Relaxed structures from a DFT study of the reaction GeH2* → GeH* + H* (decomposition of an adsorbed fragment; the group's H moves to a surface Si atom that is bonded to its site) bridging neighbouring atoms of two dimers in one row (Si and Si) on otherwise clean Si(001)-2×1

They can include metastable forms and reference structures, such as a clean host or a free molecule. Learned potentials proposed many of the starting structures, and made any amorphous part.

A slab (GeH34Si112), relaxed in r2SCAN+rVV10 with the first 64 atoms held:
147
Lattice="15.3748 0 0 0 15.3748 0 0 0 25" pbc="T T F"
H 1.922 0.789 6
H 5.766 0.789 6
H 9.609 0.789 6
H 13.453 0.789 6
H 1.922 3.055 6
H 5.766 3.055 6
H 9.609 3.055 6
H 13.453 3.055 6
H 1.922 4.633 6
H 5.766 4.633 6
H 9.609 4.633 6
H 13.453 4.633 6
H 1.922 6.899 6
H 5.766 6.899 6
H 9.609 6.899 6
H 13.453 6.899 6
H 1.922 8.476 6
H 5.766 8.476 6
H 9.609 8.476 6
H 13.453 8.476 6
H 1.922 10.742 6
H 5.766 10.742 6
H 9.609 10.742 6
H 13.453 10.742 6
H 1.922 12.32 6
H 5.766 12.32 6
H 9.609 12.32 6
H 13.453 12.32 6
H 1.922 14.586 6
H 5.766 14.586 6
H 9.609 14.586 6
H 13.453 14.586 6
Si 1.922 1.922 6.968
Si 5.766 1.922 6.968
Si 9.609 1.922 6.968
Si 13.453 1.922 6.968
Si 1.922 5.766 6.968
Si 5.766 5.766 6.968
Si 9.609 5.766 6.968
Si 13.453 5.766 6.968
Si 1.922 9.609 6.968
Si 5.766 9.609 6.968
Si 9.609 9.609 6.968
Si 13.453 9.609 6.968
Si 1.922 13.453 6.968
Si 5.766 13.453 6.968
Si 9.609 13.453 6.968
Si 13.453 13.453 6.968
Si 0 1.922 8.327
Si 3.844 1.922 8.327
Si 7.687 1.922 8.327
Si 11.531 1.922 8.327
Si 0 5.766 8.327
Si 3.844 5.766 8.327
Si 7.687 5.766 8.327
Si 11.531 5.766 8.327
Si 0 9.609 8.327
Si 3.844 9.609 8.327
Si 7.687 9.609 8.327
Si 11.531 9.609 8.327
Si 0 13.453 8.327
Si 3.844 13.453 8.327
Si 7.687 13.453 8.327
Si 11.531 13.453 8.327
Si 7.667 -0.001 9.694
Si 15.342 0 9.693
Si 3.867 3.846 9.691
Si 15.314 3.843 9.676
Si 7.626 3.851 9.691
Si 11.529 3.852 9.698
Si 3.897 7.679 9.668
Si 7.663 7.684 9.672
Si 11.602 7.676 9.668
Si 15.36 7.688 9.682
Si 3.863 11.539 9.675
Si 7.651 11.525 9.69
Si 11.581 11.542 9.668
Si 15.328 11.536 9.675
Si 3.906 15.372 9.689
Si 11.561 15.367 9.709
Si 1.945 -0.001 10.94
Si 1.891 3.841 10.938
Si 1.953 7.687 10.939
Si 9.643 7.652 10.904
Si 1.902 11.535 10.94
Si 9.635 11.548 10.93
Si 9.565 3.86 10.985
Si 9.604 15.341 11.002
Si 13.426 3.836 11.128
Si 5.774 7.669 11.114
Si 13.481 7.697 11.132
Si 5.74 11.553 11.117
Si 13.454 11.553 11.127
Si 5.744 3.85 11.159
Si 5.794 15.368 11.156
Si 13.458 15.366 11.16
Si 9.715 9.578 12.165
Si 1.914 1.921 12.268
Si 9.578 1.92 12.294
Si 1.916 5.764 12.262
Si 9.523 5.806 12.325
Si 1.944 9.61 12.264
Si 9.603 13.407 12.347
Si 1.915 13.455 12.271
Si 13.484 5.765 12.518
Si 5.735 9.612 12.459
Si 13.498 9.628 12.519
Si 5.76 1.921 12.56
Si 13.444 1.93 12.553
Si 5.762 5.778 12.575
Si 5.774 13.442 12.576
Si 13.42 13.447 12.579
Si 7.84 9.624 13.481
Si 3.728 1.816 13.805
Si 11.411 1.854 13.806
Si 0.099 2.028 13.804
Si 7.776 2.025 13.83
Si 0.112 5.655 13.808
Si 11.459 5.801 13.766
Si 3.724 5.875 13.8
Si 3.761 9.508 13.798
Si 0.13 9.728 13.793
Si 11.504 9.812 13.782
Si 0.094 13.341 13.802
Si 11.388 13.413 13.844
Si 3.733 13.566 13.8
Si 7.752 5.771 13.909
Si 7.769 13.307 13.906
Si 2.844 3.845 14.54
Si 0.992 7.693 14.53
Si 10.624 7.822 14.52
Si 2.864 11.535 14.533
Si 0.98 15.369 14.536
Si 10.451 3.854 14.554
Si 8.664 15.365 14.582
Si 8.295 7.867 14.966
Si 8.54 11.296 14.984
Si 10.884 15.352 15.138
Si 3.204 0.002 15.263
Si 0.62 3.84 15.268
Si 8.249 3.871 15.266
Si 3.217 7.694 15.254
Si 0.642 11.532 15.262
Si 10.943 11.547 15.259
H 6.173 9.608 16.628
Ge 7.712 9.636 16.602
H 8.222 9.552 18.048

A slab (GeH34Si112), relaxed in r2SCAN+rVV10 with the first 64 atoms held:
147
Lattice="15.3748 0 0 0 15.3748 0 0 0 25" pbc="T T F"
H 1.922 0.789 6
H 5.766 0.789 6
H 9.609 0.789 6
H 13.453 0.789 6
H 1.922 3.055 6
H 5.766 3.055 6
H 9.609 3.055 6
H 13.453 3.055 6
H 1.922 4.633 6
H 5.766 4.633 6
H 9.609 4.633 6
H 13.453 4.633 6
H 1.922 6.899 6
H 5.766 6.899 6
H 9.609 6.899 6
H 13.453 6.899 6
H 1.922 8.476 6
H 5.766 8.476 6
H 9.609 8.476 6
H 13.453 8.476 6
H 1.922 10.742 6
H 5.766 10.742 6
H 9.609 10.742 6
H 13.453 10.742 6
H 1.922 12.32 6
H 5.766 12.32 6
H 9.609 12.32 6
H 13.453 12.32 6
H 1.922 14.586 6
H 5.766 14.586 6
H 9.609 14.586 6
H 13.453 14.586 6
Si 1.922 1.922 6.968
Si 5.766 1.922 6.968
Si 9.609 1.922 6.968
Si 13.453 1.922 6.968
Si 1.922 5.766 6.968
Si 5.766 5.766 6.968
Si 9.609 5.766 6.968
Si 13.453 5.766 6.968
Si 1.922 9.609 6.968
Si 5.766 9.609 6.968
Si 9.609 9.609 6.968
Si 13.453 9.609 6.968
Si 1.922 13.453 6.968
Si 5.766 13.453 6.968
Si 9.609 13.453 6.968
Si 13.453 13.453 6.968
Si 0 1.922 8.327
Si 3.844 1.922 8.327
Si 7.687 1.922 8.327
Si 11.531 1.922 8.327
Si 0 5.766 8.327
Si 3.844 5.766 8.327
Si 7.687 5.766 8.327
Si 11.531 5.766 8.327
Si 0 9.609 8.327
Si 3.844 9.609 8.327
Si 7.687 9.609 8.327
Si 11.531 9.609 8.327
Si 0 13.453 8.327
Si 3.844 13.453 8.327
Si 7.687 13.453 8.327
Si 11.531 13.453 8.327
Si 15.314 0.001 9.676
Si 3.906 3.846 9.689
Si 7.667 3.845 9.694
Si 15.341 3.844 9.693
Si 11.561 3.852 9.709
Si 3.862 7.679 9.676
Si 7.651 7.693 9.69
Si 11.58 7.676 9.669
Si 15.328 7.683 9.675
Si 3.897 11.539 9.668
Si 7.663 11.534 9.672
Si 11.602 11.543 9.668
Si 15.361 11.531 9.682
Si 3.867 15.372 9.691
Si 7.627 15.368 9.692
Si 11.53 15.366 9.698
Si 1.891 0.003 10.938
Si 1.945 3.845 10.939
Si 1.901 7.684 10.94
Si 9.634 7.667 10.931
Si 1.953 11.531 10.939
Si 9.643 11.565 10.904
Si 9.604 3.876 11.002
Si 9.566 15.357 10.987
Si 13.426 0.007 11.128
Si 5.739 7.665 11.117
Si 13.453 7.665 11.127
Si 5.775 11.55 11.114
Si 13.481 11.522 11.132
Si 5.795 3.85 11.156
Si 13.459 3.852 11.16
Si 5.744 15.368 11.16
Si 9.714 9.638 12.163
Si 1.913 1.923 12.267
Si 9.578 1.922 12.294
Si 1.915 5.764 12.271
Si 9.602 5.809 12.347
Si 1.945 9.608 12.264
Si 9.523 13.411 12.326
Si 1.917 13.455 12.262
Si 5.735 9.606 12.46
Si 13.498 9.591 12.518
Si 13.484 13.453 12.518
Si 5.759 1.922 12.561
Si 13.444 1.914 12.554
Si 5.774 5.775 12.575
Si 13.42 5.771 12.579
Si 5.763 13.44 12.575
Si 7.84 9.595 13.48
Si 0.099 1.815 13.804
Si 7.776 1.818 13.83
Si 3.727 2.03 13.805
Si 11.41 1.994 13.807
Si 3.734 5.653 13.8
Si 11.389 5.803 13.844
Si 0.095 5.876 13.802
Si 11.503 9.413 13.778
Si 0.13 9.489 13.794
Si 3.761 9.712 13.798
Si 3.725 13.345 13.8
Si 11.459 13.421 13.768
Si 0.112 13.561 13.807
Si 7.767 5.91 13.907
Si 7.753 13.448 13.91
Si 2.845 0 14.539
Si 0.981 3.848 14.536
Si 2.865 7.685 14.534
Si 10.627 11.402 14.526
Si 0.993 11.524 14.529
Si 8.665 3.853 14.583
Si 10.451 15.369 14.555
Si 8.534 7.922 14.983
Si 8.296 11.351 14.966
Si 10.885 3.867 15.144
Si 10.937 7.674 15.244
Si 0.621 0.003 15.267
Si 3.206 3.843 15.263
Si 0.642 7.684 15.263
Si 3.216 11.526 15.254
Si 8.25 15.347 15.268
H 6.174 9.611 16.633
Ge 7.712 9.582 16.603
H 8.225 9.664 18.049

A slab (GeH36Si112), relaxed in r2SCAN+rVV10 with the first 64 atoms held:
149
Lattice="15.3748 0 0 0 15.3748 0 0 0 25" pbc="T T F"
H 1.922 0.789 6
H 5.766 0.789 6
H 9.609 0.789 6
H 13.453 0.789 6
H 1.922 3.055 6
H 5.766 3.055 6
H 9.609 3.055 6
H 13.453 3.055 6
H 1.922 4.633 6
H 5.766 4.633 6
H 9.609 4.633 6
H 13.453 4.633 6
H 1.922 6.899 6
H 5.766 6.899 6
H 9.609 6.899 6
H 13.453 6.899 6
H 1.922 8.476 6
H 5.766 8.476 6
H 9.609 8.476 6
H 13.453 8.476 6
H 1.922 10.742 6
H 5.766 10.742 6
H 9.609 10.742 6
H 13.453 10.742 6
H 1.922 12.32 6
H 5.766 12.32 6
H 9.609 12.32 6
H 13.453 12.32 6
H 1.922 14.586 6
H 5.766 14.586 6
H 9.609 14.586 6
H 13.453 14.586 6
Si 1.922 1.922 6.968
Si 5.766 1.922 6.968
Si 9.609 1.922 6.968
Si 13.453 1.922 6.968
Si 1.922 5.766 6.968
Si 5.766 5.766 6.968
Si 9.609 5.766 6.968
Si 13.453 5.766 6.968
Si 1.922 9.609 6.968
Si 5.766 9.609 6.968
Si 9.609 9.609 6.968
Si 13.453 9.609 6.968
Si 1.922 13.453 6.968
Si 5.766 13.453 6.968
Si 9.609 13.453 6.968
Si 13.453 13.453 6.968
Si 0 1.922 8.327
Si 3.844 1.922 8.327
Si 7.687 1.922 8.327
Si 11.531 1.922 8.327
Si 0 5.766 8.327
Si 3.844 5.766 8.327
Si 7.687 5.766 8.327
Si 11.531 5.766 8.327
Si 0 9.609 8.327
Si 3.844 9.609 8.327
Si 7.687 9.609 8.327
Si 11.531 9.609 8.327
Si 0 13.453 8.327
Si 3.844 13.453 8.327
Si 7.687 13.453 8.327
Si 11.531 13.453 8.327
Si 15.307 0.001 9.684
Si 3.905 3.846 9.687
Si 7.67 3.846 9.694
Si 15.343 3.844 9.692
Si 11.567 3.852 9.706
Si 3.858 7.681 9.676
Si 7.635 7.685 9.675
Si 11.575 7.673 9.665
Si 15.321 7.684 9.678
Si 3.899 11.539 9.669
Si 7.667 11.535 9.674
Si 11.608 11.544 9.666
Si 15.363 11.534 9.684
Si 3.867 15.372 9.694
Si 7.63 15.37 9.695
Si 11.528 15.368 9.703
Si 1.889 0.001 10.941
Si 1.945 3.843 10.939
Si 1.896 7.687 10.941
Si 9.611 7.652 10.9
Si 1.956 11.534 10.94
Si 9.65 11.563 10.9
Si 9.611 3.867 10.997
Si 9.566 15.347 10.996
Si 13.418 0.003 11.145
Si 5.737 7.673 11.116
Si 13.442 7.675 11.133
Si 13.485 11.536 11.134
Si 5.778 11.553 11.114
Si 5.794 3.847 11.151
Si 13.462 3.849 11.159
Si 5.747 15.365 11.162
Si 9.718 9.608 12.109
Si 1.919 1.922 12.268
Si 9.592 1.918 12.296
Si 1.913 5.764 12.267
Si 9.592 5.806 12.333
Si 1.945 9.611 12.266
Si 9.546 13.407 12.331
Si 1.917 13.455 12.269
Si 5.749 9.614 12.464
Si 13.491 9.606 12.52
Si 13.453 13.454 12.549
Si 5.762 1.923 12.56
Si 13.44 1.92 12.566
Si 5.76 5.776 12.563
Si 13.429 5.772 12.574
Si 5.776 13.438 12.582
Si 7.873 9.619 13.464
Si 11.444 9.603 13.702
Si 0.104 1.816 13.805
Si 7.779 1.822 13.828
Si 3.732 2.03 13.807
Si 11.408 2.021 13.83
Si 3.728 5.656 13.799
Si 11.388 5.739 13.837
Si 0.099 5.877 13.805
Si 0.127 9.503 13.793
Si 3.768 9.719 13.799
Si 3.733 13.343 13.801
Si 11.415 13.394 13.795
Si 0.105 13.562 13.81
Si 7.751 5.887 13.89
Si 7.774 13.432 13.915
Si 0.987 3.848 14.538
Si 2.866 7.694 14.53
Si 1.002 11.532 14.535
Si 2.858 15.372 14.543
Si 10.481 0.009 14.569
Si 8.676 3.849 14.586
Si 10.822 7.731 14.974
Si 8.425 7.919 14.985
Si 8.368 11.343 14.973
Si 10.767 11.458 14.978
Si 10.893 3.869 15.228
Si 8.271 15.351 15.25
Si 0.633 0.003 15.265
Si 3.211 3.846 15.266
Si 0.643 7.693 15.257
Si 3.228 11.529 15.261
H 11.351 7.81 16.369
H 11.327 11.427 16.361
H 6.111 9.599 16.592
Ge 7.649 9.62 16.589
H 8.135 9.62 18.045

A slab (GeH34Si112), relaxed in r2SCAN+rVV10 with the first 64 atoms held:
147
Lattice="15.3748 0 0 0 15.3748 0 0 0 25" pbc="T T F"
H 1.922 0.789 6
H 5.766 0.789 6
H 9.609 0.789 6
H 13.453 0.789 6
H 1.922 3.055 6
H 5.766 3.055 6
H 9.609 3.055 6
H 13.453 3.055 6
H 1.922 4.633 6
H 5.766 4.633 6
H 9.609 4.633 6
H 13.453 4.633 6
H 1.922 6.899 6
H 5.766 6.899 6
H 9.609 6.899 6
H 13.453 6.899 6
H 1.922 8.476 6
H 5.766 8.476 6
H 9.609 8.476 6
H 13.453 8.476 6
H 1.922 10.742 6
H 5.766 10.742 6
H 9.609 10.742 6
H 13.453 10.742 6
H 1.922 12.32 6
H 5.766 12.32 6
H 9.609 12.32 6
H 13.453 12.32 6
H 1.922 14.586 6
H 5.766 14.586 6
H 9.609 14.586 6
H 13.453 14.586 6
Si 1.922 1.922 6.968
Si 5.766 1.922 6.968
Si 9.609 1.922 6.968
Si 13.453 1.922 6.968
Si 1.922 5.766 6.968
Si 5.766 5.766 6.968
Si 9.609 5.766 6.968
Si 13.453 5.766 6.968
Si 1.922 9.609 6.968
Si 5.766 9.609 6.968
Si 9.609 9.609 6.968
Si 13.453 9.609 6.968
Si 1.922 13.453 6.968
Si 5.766 13.453 6.968
Si 9.609 13.453 6.968
Si 13.453 13.453 6.968
Si 0 1.922 8.327
Si 3.844 1.922 8.327
Si 7.687 1.922 8.327
Si 11.531 1.922 8.327
Si 0 5.766 8.327
Si 3.844 5.766 8.327
Si 7.687 5.766 8.327
Si 11.531 5.766 8.327
Si 0 9.609 8.327
Si 3.844 9.609 8.327
Si 7.687 9.609 8.327
Si 11.531 9.609 8.327
Si 0 13.453 8.327
Si 3.844 13.453 8.327
Si 7.687 13.453 8.327
Si 11.531 13.453 8.327
Si 15.308 0 9.681
Si 3.904 3.845 9.687
Si 7.667 3.847 9.693
Si 15.344 3.844 9.69
Si 11.564 3.852 9.706
Si 3.859 7.68 9.675
Si 7.639 7.686 9.679
Si 11.574 7.674 9.666
Si 15.322 7.684 9.677
Si 3.9 11.54 9.669
Si 7.67 11.536 9.678
Si 11.606 11.543 9.668
Si 15.365 11.533 9.682
Si 3.867 15.372 9.694
Si 7.628 15.37 9.694
Si 11.526 15.367 9.702
Si 1.888 0.002 10.939
Si 1.944 3.843 10.939
Si 1.898 7.687 10.94
Si 9.616 7.657 10.91
Si 1.957 11.533 10.94
Si 9.653 11.57 10.912
Si 9.606 3.869 10.997
Si 9.562 15.348 10.993
Si 13.419 0.004 11.138
Si 5.736 7.671 11.116
Si 13.443 7.673 11.13
Si 13.487 11.535 11.13
Si 5.778 11.556 11.114
Si 5.792 3.844 11.152
Si 13.463 3.847 11.154
Si 5.746 15.364 11.163
Si 9.715 9.613 12.124
Si 1.914 1.922 12.268
Si 9.584 1.92 12.288
Si 1.914 5.765 12.266
Si 9.588 5.809 12.341
Si 1.946 9.61 12.266
Si 9.544 13.415 12.344
Si 1.918 13.455 12.267
Si 5.741 9.614 12.459
Si 13.502 9.603 12.514
Si 13.465 13.454 12.54
Si 5.761 1.921 12.562
Si 13.44 1.918 12.559
Si 5.759 5.773 12.563
Si 13.437 5.769 12.568
Si 5.776 13.44 12.587
Si 7.858 9.621 13.464
Si 11.469 9.597 13.709
Si 0.099 1.814 13.806
Si 7.779 1.813 13.831
Si 3.728 2.029 13.805
Si 11.405 2.009 13.809
Si 3.727 5.655 13.799
Si 11.403 5.714 13.831
Si 0.102 5.876 13.805
Si 0.131 9.498 13.794
Si 3.766 9.718 13.8
Si 3.731 13.345 13.803
Si 11.438 13.399 13.797
Si 0.108 13.561 13.808
Si 7.747 5.884 13.893
Si 7.772 13.437 13.925
Si 0.986 3.845 14.537
Si 2.867 7.692 14.531
Si 0.998 11.53 14.534
Si 2.847 15.373 14.541
Si 10.488 -0.001 14.564
Si 8.673 3.842 14.581
Si 10.801 7.713 14.905
Si 10.75 11.465 14.915
Si 8.421 7.918 14.98
Si 8.362 11.345 14.972
Si 10.892 3.849 15.215
Si 0.622 0.001 15.267
Si 3.209 3.843 15.265
Si 0.644 7.69 15.261
Si 3.222 11.529 15.26
Si 8.279 15.35 15.267
H 6.134 9.595 16.617
Ge 7.671 9.618 16.597
H 8.178 9.618 18.046

A slab (GeH34Si112), relaxed in r2SCAN+rVV10 with the first 64 atoms held:
147
Lattice="15.3748 0 0 0 15.3748 0 0 0 25" pbc="T T F"
H 1.922 0.789 6
H 5.766 0.789 6
H 9.609 0.789 6
H 13.453 0.789 6
H 1.922 3.055 6
H 5.766 3.055 6
H 9.609 3.055 6
H 13.453 3.055 6
H 1.922 4.633 6
H 5.766 4.633 6
H 9.609 4.633 6
H 13.453 4.633 6
H 1.922 6.899 6
H 5.766 6.899 6
H 9.609 6.899 6
H 13.453 6.899 6
H 1.922 8.476 6
H 5.766 8.476 6
H 9.609 8.476 6
H 13.453 8.476 6
H 1.922 10.742 6
H 5.766 10.742 6
H 9.609 10.742 6
H 13.453 10.742 6
H 1.922 12.32 6
H 5.766 12.32 6
H 9.609 12.32 6
H 13.453 12.32 6
H 1.922 14.586 6
H 5.766 14.586 6
H 9.609 14.586 6
H 13.453 14.586 6
Si 1.922 1.922 6.968
Si 5.766 1.922 6.968
Si 9.609 1.922 6.968
Si 13.453 1.922 6.968
Si 1.922 5.766 6.968
Si 5.766 5.766 6.968
Si 9.609 5.766 6.968
Si 13.453 5.766 6.968
Si 1.922 9.609 6.968
Si 5.766 9.609 6.968
Si 9.609 9.609 6.968
Si 13.453 9.609 6.968
Si 1.922 13.453 6.968
Si 5.766 13.453 6.968
Si 9.609 13.453 6.968
Si 13.453 13.453 6.968
Si 0 1.922 8.327
Si 3.844 1.922 8.327
Si 7.687 1.922 8.327
Si 11.531 1.922 8.327
Si 0 5.766 8.327
Si 3.844 5.766 8.327
Si 7.687 5.766 8.327
Si 11.531 5.766 8.327
Si 0 9.609 8.327
Si 3.844 9.609 8.327
Si 7.687 9.609 8.327
Si 11.531 9.609 8.327
Si 0 13.453 8.327
Si 3.844 13.453 8.327
Si 7.687 13.453 8.327
Si 11.531 13.453 8.327
Si 3.874 0.001 9.695
Si 15.322 0 9.675
Si 3.898 3.846 9.682
Si 7.651 3.846 9.682
Si 11.559 3.847 9.703
Si 15.34 3.843 9.693
Si 3.868 7.681 9.681
Si 7.656 7.686 9.691
Si 11.579 7.685 9.675
Si 15.332 7.686 9.672
Si 3.879 11.537 9.661
Si 7.658 11.53 9.671
Si 11.582 11.534 9.687
Si 15.341 11.533 9.688
Si 7.648 15.373 9.696
Si 11.557 15.369 9.689
Si 1.897 0.002 10.942
Si 1.943 3.844 10.939
Si 1.904 7.685 10.941
Si 9.629 7.665 10.945
Si 1.939 11.532 10.936
Si 9.612 11.527 10.937
Si 9.588 3.857 10.971
Si 9.603 15.357 10.973
Si 13.445 0 11.131
Si 5.78 3.856 11.143
Si 5.751 7.665 11.126
Si 13.46 7.685 11.124
Si 5.761 11.547 11.09
Si 5.763 0.012 11.157
Si 13.455 3.845 11.155
Si 13.465 11.533 11.155
Si 9.759 9.595 12.227
Si 1.921 1.924 12.27
Si 9.604 1.92 12.28
Si 1.926 5.764 12.27
Si 9.599 5.774 12.319
Si 1.938 9.612 12.262
Si 9.621 13.421 12.297
Si 1.914 13.451 12.264
Si 13.453 5.777 12.548
Si 5.713 9.621 12.457
Si 13.478 9.595 12.54
Si 5.739 13.439 12.536
Si 5.772 1.942 12.563
Si 13.449 1.912 12.552
Si 5.785 5.77 12.579
Si 13.445 13.466 12.554
Si 7.806 9.627 13.53
Si 0.103 1.814 13.803
Si 11.419 1.833 13.805
Si 3.738 2.042 13.806
Si 7.798 2.064 13.825
Si 3.743 5.655 13.802
Si 0.107 5.881 13.8
Si 11.442 5.903 13.818
Si 0.125 9.5 13.793
Si 11.477 9.509 13.805
Si 3.751 9.724 13.802
Si 3.724 13.344 13.799
Si 7.754 13.403 13.81
Si 11.415 13.503 13.809
Si 0.101 13.563 13.803
Si 7.807 5.742 13.868
Si 2.861 0.008 14.533
Si 0.98 3.848 14.536
Si 10.559 3.878 14.54
Si 2.872 7.688 14.53
Si 0.994 11.534 14.531
Si 8.7 0.039 14.566
Si 8.653 7.759 14.821
Si 8.532 11.451 14.889
Si 10.922 11.496 14.946
Si 10.915 15.363 15.219
Si 0.639 0.001 15.257
Si 3.204 3.85 15.267
Si 8.342 3.88 15.261
Si 0.65 7.693 15.257
Si 10.996 7.717 15.297
Si 3.222 11.534 15.267
H 6.087 9.61 15.912
Ge 7.636 9.57 16.13
H 11.348 11.494 16.377

A slab (GeH34Si112), relaxed in r2SCAN+rVV10 with the first 64 atoms held:
147
Lattice="15.3748 0 0 0 15.3748 0 0 0 25" pbc="T T F"
H 1.922 0.789 6
H 5.766 0.789 6
H 9.609 0.789 6
H 13.453 0.789 6
H 1.922 3.055 6
H 5.766 3.055 6
H 9.609 3.055 6
H 13.453 3.055 6
H 1.922 4.633 6
H 5.766 4.633 6
H 9.609 4.633 6
H 13.453 4.633 6
H 1.922 6.899 6
H 5.766 6.899 6
H 9.609 6.899 6
H 13.453 6.899 6
H 1.922 8.476 6
H 5.766 8.476 6
H 9.609 8.476 6
H 13.453 8.476 6
H 1.922 10.742 6
H 5.766 10.742 6
H 9.609 10.742 6
H 13.453 10.742 6
H 1.922 12.32 6
H 5.766 12.32 6
H 9.609 12.32 6
H 13.453 12.32 6
H 1.922 14.586 6
H 5.766 14.586 6
H 9.609 14.586 6
H 13.453 14.586 6
Si 1.922 1.922 6.968
Si 5.766 1.922 6.968
Si 9.609 1.922 6.968
Si 13.453 1.922 6.968
Si 1.922 5.766 6.968
Si 5.766 5.766 6.968
Si 9.609 5.766 6.968
Si 13.453 5.766 6.968
Si 1.922 9.609 6.968
Si 5.766 9.609 6.968
Si 9.609 9.609 6.968
Si 13.453 9.609 6.968
Si 1.922 13.453 6.968
Si 5.766 13.453 6.968
Si 9.609 13.453 6.968
Si 13.453 13.453 6.968
Si 0 1.922 8.327
Si 3.844 1.922 8.327
Si 7.687 1.922 8.327
Si 11.531 1.922 8.327
Si 0 5.766 8.327
Si 3.844 5.766 8.327
Si 7.687 5.766 8.327
Si 11.531 5.766 8.327
Si 0 9.609 8.327
Si 3.844 9.609 8.327
Si 7.687 9.609 8.327
Si 11.531 9.609 8.327
Si 0 13.453 8.327
Si 3.844 13.453 8.327
Si 7.687 13.453 8.327
Si 11.531 13.453 8.327
Si 3.867 -0.001 9.691
Si 15.315 0.002 9.677
Si 3.909 3.845 9.686
Si 7.674 3.843 9.691
Si 11.577 3.848 9.699
Si 15.349 3.844 9.69
Si 3.855 7.682 9.676
Si 7.643 7.69 9.682
Si 11.567 7.683 9.678
Si 15.32 7.685 9.677
Si 3.891 11.539 9.666
Si 7.666 11.532 9.676
Si 11.587 11.533 9.683
Si 15.352 11.531 9.683
Si 7.632 15.371 9.691
Si 11.539 15.369 9.693
Si 1.892 0.003 10.941
Si 1.95 3.845 10.938
Si 1.895 7.686 10.943
Si 9.605 7.664 10.939
Si 1.948 11.533 10.936
Si 9.626 11.522 10.942
Si 9.622 3.85 10.981
Si 9.577 15.35 10.975
Si 13.43 0.008 11.131
Si 5.8 3.847 11.147
Si 5.738 7.674 11.112
Si 13.446 7.679 11.136
Si 13.476 11.524 11.141
Si 5.772 11.558 11.104
Si 5.747 0.003 11.154
Si 13.471 3.854 11.154
Si 9.757 9.586 12.229
Si 1.921 1.925 12.267
Si 9.602 1.909 12.289
Si 1.923 5.763 12.27
Si 9.647 5.779 12.313
Si 1.937 9.613 12.263
Si 9.571 13.414 12.3
Si 1.917 13.453 12.263
Si 5.712 9.62 12.455
Si 13.477 9.599 12.541
Si 13.468 13.46 12.526
Si 5.771 1.929 12.565
Si 13.451 1.921 12.551
Si 5.766 5.778 12.555
Si 13.434 5.772 12.568
Si 5.761 13.449 12.562
Si 7.804 9.648 13.527
Si 0.106 1.821 13.803
Si 7.797 1.828 13.826
Si 3.736 2.036 13.805
Si 11.427 2.024 13.816
Si 3.739 5.656 13.801
Si 11.415 5.817 13.838
Si 0.103 5.878 13.8
Si 7.787 5.857 13.836
Si 0.124 9.499 13.795
Si 11.476 9.499 13.808
Si 3.751 9.726 13.802
Si 3.73 13.347 13.798
Si 11.44 13.406 13.766
Si 7.777 13.517 13.849
Si 0.107 13.561 13.804
Si 2.849 0.005 14.53
Si 0.989 3.851 14.538
Si 2.871 7.691 14.53
Si 0.996 11.531 14.534
Si 10.504 0.017 14.552
Si 8.727 3.845 14.568
Si 8.723 7.797 14.843
Si 8.463 11.486 14.863
Si 10.85 11.464 14.959
Si 10.939 3.894 15.179
Si 0.628 0.004 15.258
Si 3.215 3.847 15.267
Si 0.65 7.69 15.255
Si 11.053 7.684 15.271
Si 3.224 11.537 15.266
Si 8.292 15.369 15.264
H 6.089 9.526 15.887
Ge 7.635 9.567 16.126
H 11.303 11.51 16.379
